Relaxed crystal structures

AuSn2SiAs3 (P4/mmm), relaxed in r2SCAN+rVV10:
{"group": "P4/mmm", "cell": {"a": 3.943, "c": 10.441}, "sites": [["Au", "1a", 0, 0, 0], ["Sn", "2h", 0.5, 0.5, 0.2399], ["Si", "1b", 0, 0, 0.5], ["As", "1d", 0.5, 0.5, 0.5], ["As", "2g", 0, 0, 0.2356]]}

AuSn2SiAs3 (R3m), relaxed in r2SCAN+rVV10:
{"group": "R3m", "cell": {"a": 4.031, "c": 38.595}, "sites": [["Sn", "3a", 0, 0, 0.3333], ["As", "3a", 0, 0, 0.035], ["Si", "3a", 0, 0, 0.0952], ["As", "3a", 0, 0, 0.7831], ["Au", "3a", 0, 0, 0.8455], ["As", "3a", 0, 0, 0.9078], ["Sn", "3a", 0, 0, 0.6074]]}

AuGe2SiAs3 (R3m), relaxed in r2SCAN+rVV10:
{"group": "R3m", "cell": {"a": 3.809, "c": 37.437}, "sites": [["Ge", "3a", 0, 0, 0.3333], ["As", "3a", 0, 0, 0.0325], ["Si", "3a", 0, 0, 0.0943], ["As", "3a", 0, 0, 0.787], ["Au", "3a", 0, 0, 0.8517], ["As", "3a", 0, 0, 0.916], ["Ge", "3a", 0, 0, 0.6136]]}

AuSiAs (R3m), relaxed in r2SCAN+rVV10:
{"group": "R3m", "cell": {"a": 3.62, "c": 17.661}, "sites": [["Au", "3a", 0, 0, 0], ["Si", "3a", 0, 0, 0.1308], ["As", "3a", 0, 0, 0.8596]]}

AuSiAs (Cc), relaxed in r2SCAN+rVV10:
{"group": "Cc", "cell": {"a": 7.265, "b": 6.189, "c": 6.185, "beta": 119.19}, "sites": [["Au", "4a", 0.25, 0.2385, 0], ["Si", "4a", 0.184, 0.8815, 0.8258], ["As", "4a", 0.3099, 0.6259, 0.1541]]}

AuSn2SiAs3 (Pc), relaxed in r2SCAN+rVV10:
{"group": "Pc", "cell": {"a": 9.797, "b": 5.737, "c": 5.883, "beta": 96.87}, "sites": [["Au", "2a", 0, 0.2417, 0], ["Si", "2a", 0.9386, 0.8614, 0.1121], ["As", "2a", 0.0772, 0.6422, 0.9002], ["Sn", "2a", 0.3468, 0.741, 0.9944], ["As", "2a", 0.3825, 0.2482, -0.0124], ["As", "2a", 0.7026, 0.7584, 0.0183], ["Sn", "2a", 0.6595, 0.2507, 0.0282]]}

AuSn2SiAs3 (Pc), relaxed in r2SCAN+rVV10:
{"group": "Pc", "cell": {"a": 45.27, "b": 5.844, "c": 6.108, "beta": 90.12}, "sites": [["Au", "2a", 0, 0.2395, 0], ["Si", "2a", 0.9886, 0.8635, 0.1317], ["As", "2a", 0.0142, 0.6349, 0.8783], ["Au", "2a", 0.0769, 0.7423, 0.3001], ["Si", "2a", 0.0659, 0.3756, 0.4382], ["As", "2a", 0.0883, 0.1369, 0.1796], ["Au", "2a", 0.1511, 0.2421, 0.6027], ["Si", "2a", 0.14, 0.8745, 0.7403], ["As", "2a", 0.1628, 0.6369, 0.4821], ["Au", "2a", 0.2254, 0.7416, 0.9053], ["Si", "2a", 0.2145, 0.3741, 1.0428], ["As", "2a", 0.2369, 0.1353, 0.7839], ["Au", "2a", 0.3011, 0.242, 0.2046], ["Si", "2a", 0.2887, 0.8742, 0.342], ["As", "2a", 0.3127, 0.6421, 0.0862], ["Sn", "2a", 0.3703, 0.7477, 0.1602], ["As", "2a", 0.3721, 0.239, 0.102], ["Sn", "2a", 0.4315, 0.2426, 0.1328], ["As", "2a", 0.4338, 0.7425, 0.0798], ["Sn", "2a", 0.4947, 0.7467, 0.0392], ["As", "2a", 0.4947, 0.2461, 0.0852], ["Sn", "2a", 0.5568, 0.2489, 0.1289], ["As", "2a", 0.556, 0.748, 0.0859], ["Sn", "2a", 0.6192, 0.7488, 0.0497], ["As", "2a", 0.6179, 0.2491, 0.087], ["Sn", "2a", 0.6823, 0.2497, 0.1213], ["As", "2a", 0.6808, 0.7495, 0.077], ["Sn", "2a", 0.7448, 0.7502, 0.0635], ["As", "2a", 0.7445, 0.2498, 0.1119], ["Sn", "2a", 0.8069, 0.2508, 0.0785], ["As", "2a", 0.8078, 0.7511, 0.1312], ["Sn", "2a", 0.8684, 0.7536, 0.0933], ["As", "2a", 0.8721, 0.2544, 0.1376], ["Sn", "2a", 0.9327, 0.2594, 0.1228], ["As", "2a", 0.9379, 0.7638, 0.0749]]}

AuSn2SiAs3 (Pc), relaxed in r2SCAN+rVV10:
{"group": "Pc", "cell": {"a": 44.746, "b": 5.809, "c": 6.225, "beta": 90.86}, "sites": [["Au", "2a", 0, 0.2397, 0], ["Si", "2a", 0.9889, 0.861, 0.1328], ["As", "2a", 0.0145, 0.6365, 0.8777], ["Au", "2a", 0.0777, 0.7421, 0.2992], ["Si", "2a", 0.0669, 0.3743, 0.4392], ["As", "2a", 0.0888, 0.1385, 0.1776], ["Au", "2a", 0.1523, 0.2417, 0.5995], ["Si", "2a", 0.1413, 0.8728, 0.7387], ["As", "2a", 0.1637, 0.6383, 0.4777], ["Au", "2a", 0.2268, 0.7412, 0.8998], ["Si", "2a", 0.2161, 0.3721, 0.0388], ["As", "2a", 0.2381, 0.1365, 0.7772], ["Au", "2a", 0.303, 0.2418, 0.1966], ["Si", "2a", 0.2906, 0.8726, 0.3356], ["As", "2a", 0.3142, 0.6437, 0.0771], ["Sn", "2a", 0.3726, 0.7491, 0.157], ["As", "2a", 0.374, 0.2388, 0.089], ["Sn", "2a", 0.4341, 0.2423, 0.1323], ["As", "2a", 0.4362, 0.7428, 0.0642], ["Sn", "2a", 0.497, 0.7462, 0.1316], ["As", "2a", 0.4974, 0.2461, 0.0629], ["Sn", "2a", 0.559, 0.2486, 0.1349], ["As", "2a", 0.5587, 0.7478, 0.0676], ["Sn", "2a", 0.6212, 0.7493, 0.1435], ["As", "2a", 0.6206, 0.2491, 0.0773], ["Sn", "2a", 0.6836, 0.2499, 0.1544], ["As", "2a", 0.6829, 0.7496, 0.0889], ["Sn", "2a", 0.746, 0.7511, 0.1649], ["As", "2a", 0.7457, 0.2493, 0.1], ["Sn", "2a", 0.8085, 0.2507, 0.1689], ["As", "2a", 0.8088, 0.751, 0.1044], ["Sn", "2a", 0.8704, 0.753, 0.1617], ["As", "2a", 0.8727, 0.2554, 0.0975], ["Sn", "2a", 0.9341, 0.2605, 0.1283], ["As", "2a", 0.9375, 0.7612, 0.0659]]}

AuSn2SiAs3 (Cm), relaxed in r2SCAN+rVV10:
{"group": "Cm", "cell": {"a": 11.913, "b": 3.835, "c": 7.653, "beta": 96.01}, "sites": [["Au", "2a", 0.2471, 0, 0.9873], ["Si", "2a", 0.0459, 0, 0.9242], ["As", "2a", 0.4633, 0, 0.0595], ["Sn", "2a", 0.5778, 0, 0.3905], ["As", "2a", 0.2196, 0, 0.318], ["As", "2a", 0.9592, 0, 0.6276], ["Sn", "2a", 0.3065, 0, 0.6553]]}

AuSn2SiAs3 (P1), relaxed in r2SCAN+rVV10:
{"group": "P1", "cell": {"a": 44.273, "b": 6.202, "c": 5.907, "alpha": 89.58, "beta": 89.61, "gamma": 90.78}, "sites": [["Au", "1a", 0, 0.24, 0], ["Au", "1a", -0.0003, 0.7665, 0.4996], ["Si", "1a", 0.9885, 0.8754, 0.1234], ["Si", "1a", 0.9898, 0.1296, 0.6239], ["As", "1a", 0.0128, 0.6287, 0.8833], ["As", "1a", 0.0131, 0.384, 0.3817], ["Au", "1a", 0.0762, 0.7564, 0.2996], ["Au", "1a", 0.0762, 0.2767, 0.7998], ["Si", "1a", 0.0662, 0.3995, 0.4299], ["Si", "1a", 0.066, 0.6301, 0.9316], ["As", "1a", 0.0862, 0.1426, 0.185], ["As", "1a", 0.086, 0.8929, 0.6842], ["Au", "1a", 0.1496, 0.265, 0.607], ["Au", "1a", 0.1496, 0.786, 0.1072], ["Si", "1a", 0.1392, 0.9075, 0.737], ["Si", "1a", 0.1394, 0.1399, 0.2384], ["As", "1a", 0.1599, 0.6519, 0.4925], ["As", "1a", 0.1595, 0.4023, 0.9915], ["Au", "1a", 0.2231, 0.771, 0.914], ["Au", "1a", 0.2231, 0.2929, 0.4139], ["Si", "1a", 0.2127, 0.4143, 0.0441], ["Si", "1a", 0.2132, 0.647, 0.5449], ["As", "1a", 0.2328, 0.1571, 0.7996], ["As", "1a", 0.2332, 0.9099, 0.2974], ["Au", "1a", 0.2981, 0.2912, 0.2149], ["Au", "1a", 0.2982, 0.8133, 0.7165], ["Si", "1a", 0.2864, 0.9324, 0.345], ["Si", "1a", 0.286, 0.1641, 0.8485], ["As", "1a", 0.3099, 0.6846, 0.1038], ["As", "1a", 0.3064, 0.4238, 0.603], ["Sn", "1a", 0.3677, 0.8265, 0.1668], ["Sn", "1a", 0.3662, 0.3385, 0.6339], ["As", "1a", 0.3675, 0.2586, 0.1324], ["As", "1a", 0.3705, 0.7728, 0.6275], ["Sn", "1a", 0.4285, 0.3079, 0.1097], ["Sn", "1a", 0.4301, 0.8218, 0.6439], ["As", "1a", 0.4301, 0.742, 0.1113], ["As", "1a", 0.4314, 0.252, 0.6297], ["Sn", "1a", 0.4924, 0.8136, 0.1349], ["Sn", "1a", 0.4922, 0.3164, 0.605], ["As", "1a", 0.4924, 0.2467, 0.1273], ["As", "1a", 0.4925, 0.7483, 0.6111], ["Sn", "1a", 0.5546, 0.3161, 0.1076], ["Sn", "1a", 0.5548, 0.8184, 0.6296], ["As", "1a", 0.5546, 0.7507, 0.107], ["As", "1a", 0.5544, 0.2524, 0.6216], ["Sn", "1a", 0.6174, 0.8265, 0.1271], ["Sn", "1a", 0.6172, 0.3255, 0.6102], ["As", "1a", 0.6167, 0.262, 0.1166], ["As", "1a", 0.6167, 0.7599, 0.6065], ["Sn", "1a", 0.6802, 0.3321, 0.1128], ["Sn", "1a", 0.6801, 0.8343, 0.6224], ["As", "1a", 0.6797, 0.7691, 0.1049], ["As", "1a", 0.6795, 0.27, 0.612], ["Sn", "1a", 0.7431, 0.8439, 0.117], ["Sn", "1a", 0.7429, 0.3444, 0.6136], ["As", "1a", 0.7428, 0.2802, 0.1074], ["As", "1a", 0.7424, 0.7804, 0.6053], ["Sn", "1a", 0.8062, 0.3452, 0.1086], ["Sn", "1a", 0.8055, 0.8453, 0.6099], ["As", "1a", 0.8062, 0.7833, 0.1032], ["As", "1a", 0.8063, 0.2815, 0.6048], ["Sn", "1a", 0.8689, 0.8404, 0.107], ["Sn", "1a", 0.8682, 0.33, 0.6057], ["As", "1a", 0.8718, 0.2804, 0.1045], ["As", "1a", 0.8693, 0.7681, 0.6033], ["Sn", "1a", 0.9337, 0.3145, 0.1002], ["Sn", "1a", 0.9308, 0.7969, 0.5991], ["As", "1a", 0.9365, 0.7614, 0.0865], ["As", "1a", 0.9379, 0.2345, 0.591]]}

AuSn2SiAs3 (P1), relaxed in r2SCAN+rVV10:
{"group": "P1", "cell": {"a": 7.121, "b": 6.253, "c": 40.998, "alpha": 91.67, "beta": 90.86, "gamma": 61.76}, "sites": [["Au", "1a", 0, 0, 0.9983], ["Au", "1a", 0.5134, 0.4967, -0.0032], ["Si", "1a", 0.9234, 0.6831, 0.9813], ["As", "1a", 0.0674, 0.3477, 0.0171], ["Si", "1a", 0.4501, 0.1703, 0.0148], ["As", "1a", 0.5527, 0.8513, 0.9741], ["Au", "1a", 0.0196, 0.5088, 0.0756], ["Au", "1a", 0.5165, 0.0118, 0.0693], ["Si", "1a", 0.9532, 0.1878, 0.0935], ["As", "1a", 0.0778, 0.8513, 0.0557], ["Si", "1a", 0.4574, 0.6793, 0.051], ["As", "1a", 0.5748, 0.3615, 0.0898], ["Au", "1a", 0.0139, 0.0257, 0.1475], ["Au", "1a", 0.5125, 0.5283, 0.1481], ["Si", "1a", 0.9495, 0.6964, 0.1292], ["As", "1a", 0.0699, 0.3788, 0.1677], ["Si", "1a", 0.4491, 0.2049, 0.1663], ["As", "1a", 0.5699, 0.8725, 0.1279], ["Au", "1a", 0.0246, 0.5325, 0.227], ["Au", "1a", 0.5225, 0.0376, 0.2198], ["Si", "1a", 0.9578, 0.2129, 0.2443], ["As", "1a", 0.0792, 0.8775, 0.2062], ["Si", "1a", 0.4566, 0.7096, 0.202], ["As", "1a", 0.5802, 0.3877, 0.2399], ["Au", "1a", 0.0381, 0.0255, 0.2972], ["Au", "1a", 0.4985, 0.569, 0.2969], ["Si", "1a", 0.9575, 0.7068, 0.2819], ["As", "1a", 0.0639, 0.3875, 0.3209], ["Si", "1a", 0.4354, 0.2495, 0.3132], ["As", "1a", 0.576, 0.8993, 0.2782], ["Sn", "1a", 0.5417, 0.6741, 0.36], ["As", "1a", 0.5678, 0.0834, 0.3639], ["Sn", "1a", 0.1726, 0.3873, 0.3895], ["As", "1a", 0.1616, 0.8225, 0.3885], ["Sn", "1a", 0.7746, 0.0843, 0.422], ["As", "1a", 0.7706, 0.5146, 0.4179], ["Sn", "1a", 0.3633, 0.7883, 0.4481], ["As", "1a", 0.3661, 0.218, 0.451], ["Sn", "1a", 0.9724, 0.4893, 0.4811], ["As", "1a", 0.9774, 0.9177, 0.4831], ["Sn", "1a", 0.5719, 0.196, 0.5111], ["As", "1a", 0.569, 0.6285, 0.5105], ["Sn", "1a", 0.1752, 0.8994, 0.5425], ["As", "1a", 0.1712, 0.3306, 0.542], ["Sn", "1a", 0.7717, 0.6038, 0.5719], ["As", "1a", 0.7714, 0.0352, 0.5726], ["Sn", "1a", 0.3734, 0.3097, 0.6031], ["As", "1a", 0.3726, 0.7411, 0.6032], ["Sn", "1a", 0.9718, 0.015, 0.6333], ["As", "1a", 0.9685, 0.4472, 0.6333], ["Sn", "1a", 0.5731, 0.72, 0.6643], ["As", "1a", 0.569, 0.1524, 0.664], ["Sn", "1a", 0.1714, 0.4291, 0.6943], ["As", "1a", 0.1695, 0.8612, 0.6945], ["Sn", "1a", 0.7708, 0.1331, 0.7251], ["As", "1a", 0.7681, 0.5648, 0.7246], ["Sn", "1a", 0.3724, 0.8427, 0.7554], ["As", "1a", 0.3677, 0.2743, 0.7551], ["Sn", "1a", 0.9786, 0.5407, 0.7871], ["As", "1a", 0.9701, -0.0226, 0.7864], ["Sn", "1a", 0.5666, 0.2626, 0.8166], ["As", "1a", 0.5654, 0.6936, 0.8147], ["Sn", "1a", 0.1819, 0.9583, 0.846], ["As", "1a", 0.1723, 0.3963, 0.8457], ["Sn", "1a", 0.7874, 0.6898, 0.8778], ["As", "1a", 0.7581, 0.1351, 0.8848], ["Sn", "1a", 0.4601, 0.3896, 0.9316], ["As", "1a", 0.3844, 0.8088, 0.9045], ["Sn", "1a", 1.0224, 0.0871, 0.9356], ["As", "1a", 1.0495, 0.4899, 0.9303]]}

AuSn2SiAs3 (P-1), relaxed in r2SCAN+rVV10:
{"group": "P-1", "cell": {"a": 6.597, "b": 6.74, "c": 9, "alpha": 79.15, "beta": 102.27, "gamma": 118.99}, "sites": [["Au", "2i", 0.7143, 0.8195, -0.0298], ["Si", "2i", 0.8064, 0.8236, 0.7267], ["Sn", "2i", 0.1344, 0.4134, 0.7862], ["Sn", "2i", 0.5353, 0.1424, 0.8342], ["As", "2i", 0.1466, 0.821, 0.6828], ["As", "2i", 0.7777, 0.1448, 0.5849], ["As", "2i", 0.4895, 0.4906, 0.6339]]}

AuSn2SiAs3 (Pc), relaxed in r2SCAN+rVV10:
{"group": "Pc", "cell": {"a": 7.656, "b": 6.771, "c": 6.474, "beta": 94.56}, "sites": [["Au", "2a", 0, 0.2645, 0.116], ["As", "2a", 0.3122, 0.1622, 0.0002], ["As", "2a", 0.076, 0.3578, 0.4979], ["Sn", "2a", 0.8927, 0.1184, 0.7305], ["Si", "2a", 0.323, 0.1695, 0.6262], ["As", "2a", 0.5962, 0.3034, 0.5583], ["Sn", "2a", 0.638, 0.3068, 0.1455]]}

AuSn2SiAs3 (Pc), relaxed in r2SCAN+rVV10:
{"group": "Pc", "cell": {"a": 8.458, "b": 6.122, "c": 6.209, "beta": 97.02}, "sites": [["Au", "2a", 0, 0.2348, 0.116], ["As", "2a", 0.3374, 0.2284, 0.0895], ["As", "2a", 0.0644, 0.3641, 0.5096], ["Si", "2a", 0.9327, 0.1327, 0.7362], ["Sn", "2a", 0.3571, 0.2008, 0.6648], ["As", "2a", 0.67, 0.2764, 0.6115], ["Sn", "2a", 0.6664, 0.2813, 0.173]]}

AuSn2SiAs3 (Pc), relaxed in r2SCAN+rVV10:
{"group": "Pc", "cell": {"a": 8.087, "b": 6.466, "c": 6.476, "beta": 97.03}, "sites": [["Au", "2a", 0, 0.2667, 0.116], ["As", "2a", 0.4152, 0.2226, 0.056], ["As", "2a", 0.1217, 0.378, 0.4835], ["Sn", "2a", 0.9587, 0.1352, 0.7217], ["Sn", "2a", 0.4009, 0.1808, 0.6438], ["As", "2a", 0.6802, 0.3321, 0.5372], ["Si", "2a", 0.7024, 0.319, 0.165]]}

AuSn2SiAs3 (Pc), relaxed in r2SCAN:
{"group": "Pc", "cell": {"a": 7.63, "b": 6.884, "c": 6.497, "beta": 94.36}, "sites": [["Au", "2a", 0, 0.2617, 0.116], ["As", "2a", 0.3131, 0.1589, -0.0016], ["As", "2a", 0.0773, 0.356, 0.4979], ["Sn", "2a", 0.8919, 0.12, 0.729], ["Si", "2a", 0.3229, 0.1684, 0.6244], ["As", "2a", 0.5959, 0.3045, 0.5573], ["Sn", "2a", 0.6378, 0.3106, 0.1452]]}

AuSn2SiAs3 (Pbam), relaxed in r2SCAN+rVV10:
{"group": "Pbam", "cell": {"a": 12.826, "b": 12.931, "c": 3.946}, "sites": [["Au", "2a", 0, 0, 0], ["Au", "2c", 0, 0.5, 0], ["Sn", "4h", 0.0174, 0.1694, 0.5], ["Sn", "4h", 0.1585, 0.5397, 0.5], ["Si", "4g", 0.2449, 0.325, 0], ["As", "4g", 0.0615, 0.3121, 0], ["As", "4g", 0.1978, 0.9983, 0], ["As", "4h", 0.1782, 0.7488, 0.5]]}
